Relaxed structures: I41/amd Zr9S2(001) on Fm-3m Li3Sb(100)

2 cells of Zr9S2(001) on 9 of Li3Sb(100), with [110] along [011]; the film is strained by +0.0% and +0.0% in the plane and +0.3% along its normal. The learned potential PET-MAD placed the film on the substrate, for up to three pairs of terminations. DFT then relaxed up to 6 Å on each side of the interface, with the rest of the substrate held and the rest of the film rigid, and the same atoms of each slab alone.

The strained slab of I41/amd Zr9S2(001) alone (24 S and 108 Zr atoms), relaxed in r2SCAN+rVV10:
132
Lattice="13.8431 0 0 0 13.8431 0 0 0 26.88" pbc="T T F"
Zr 13.66 2.526 6.737
Zr 11.7 4.484 6.737
Zr 6.739 9.448 6.736
Zr 4.779 11.406 6.738
S 12.861 0.03 7.04
S 5.578 0.059 7.04
S 2.313 3.327 7.04
S 9.204 3.684 7.042
S 5.94 6.952 7.04
S 12.499 6.98 7.04
S 9.235 10.248 7.04
S 2.283 10.605 7.042
Zr 10.552 1.376 7.082
Zr 0.965 5.635 7.08
Zr 3.63 8.298 7.082
Zr 7.887 12.556 7.08
Zr 7.489 1.773 7.672
Zr 4.028 5.237 7.671
Zr 0.568 8.694 7.672
Zr 10.949 12.159 7.671
Zr 4.431 2.178 8.296
Zr 7.086 4.832 8.297
Zr 11.352 9.099 8.296
Zr 0.165 11.754 8.297
Zr 1.311 1.034 8.646
Zr 10.206 5.975 8.647
Zr 8.232 7.956 8.646
Zr 3.285 12.896 8.647
Zr 12.68 3.505 9.48
Zr 5.758 10.427 9.48
Zr 9.219 0.044 9.59
Zr 12.282 0.489 9.592
Zr 9.662 3.098 9.595
Zr 1.855 3.911 9.592
Zr 13.078 6.521 9.591
Zr 2.298 6.966 9.59
Zr 5.361 7.411 9.592
Zr 2.74 10.02 9.595
Zr 8.776 10.832 9.592
Zr 6.157 13.443 9.591
Zr 6.76 2.501 10.585
Zr 4.757 4.51 10.584
Zr 13.681 9.423 10.585
Zr 11.678 11.431 10.584
Zr 3.489 1.238 10.932
Zr 8.028 5.771 10.932
Zr 10.41 8.159 10.932
Zr 1.107 12.693 10.932
Zr 0.406 1.966 11.703
Zr 11.11 5.042 11.701
Zr 7.328 8.888 11.703
Zr 4.189 11.964 11.701
S 5.752 0.352 12.02
S 2.606 3.512 12.022
S 8.909 3.496 12.026
S 5.766 6.661 12.02
S 12.674 7.274 12.02
S 1.988 10.418 12.026
S 9.528 10.433 12.022
S 12.688 13.582 12.02
Zr 11.137 1.935 12.344
Zr 0.381 5.077 12.341
Zr 4.215 8.856 12.344
Zr 7.303 11.999 12.341
Zr 8.04 1.224 13.085
Zr 3.475 5.787 13.084
Zr 1.118 8.145 13.085
Zr 10.396 12.709 13.084
Zr 4.745 2.512 13.442
Zr 6.771 4.502 13.445
Zr 11.666 9.434 13.442
Zr 13.693 11.423 13.445
Zr 2.297 0.046 14.295
Zr 9.219 6.967 14.295
Zr 13.161 0.495 14.426
Zr 1.82 3.058 14.426
Zr 9.698 3.958 14.43
Zr 12.197 6.522 14.424
Zr 6.239 7.416 14.426
Zr 8.742 9.979 14.426
Zr 2.777 10.88 14.43
Zr 5.275 13.443 14.424
Zr 12.682 3.505 14.563
Zr 5.76 10.427 14.563
Zr 10.257 1.071 15.474
Zr 1.257 5.94 15.469
Zr 3.336 7.993 15.474
Zr 8.178 12.861 15.469
Zr 6.968 2.299 15.784
Zr 4.546 4.718 15.774
Zr 0.047 9.22 15.784
Zr 11.468 11.64 15.774
Zr 3.853 1.614 16.567
Zr 7.664 5.407 16.558
Zr 10.775 8.536 16.567
Zr 0.743 12.329 16.558
S 6.083 0.027 16.851
S 12.363 0.064 16.853
S 9.244 3.177 16.855
S 2.271 3.839 16.852
S 13.004 6.949 16.851
S 5.441 6.986 16.853
S 2.323 10.099 16.855
S 9.193 10.76 16.852
Zr 0.66 1.689 17.105
Zr 10.86 5.332 17.105
Zr 7.582 8.61 17.105
Zr 3.938 12.253 17.105
Zr 11.498 2.322 18.15
Zr 4.576 9.244 18.15
Zr 8.263 1 18.17
Zr 0.018 4.691 18.154
Zr 3.261 6.011 18.169
Zr 1.341 7.921 18.17
Zr 6.939 11.613 18.154
Zr 10.183 12.933 18.169
Zr 5.75 3.522 18.484
Zr 12.671 10.444 18.484
Zr 2.303 0.045 19.127
Zr 9.225 6.967 19.127
Zr 5.296 0.552 19.223
Zr 2.799 3.037 19.224
Zr 8.706 3.979 19.226
Zr 6.234 6.458 19.233
Zr 12.218 7.474 19.223
Zr 9.72 9.958 19.224
Zr 1.785 10.901 19.226
Zr 13.156 13.379 19.233
Zr 0.113 2.228 20.048
Zr 11.404 4.785 20.045
Zr 7.034 9.149 20.048
Zr 4.483 11.707 20.045
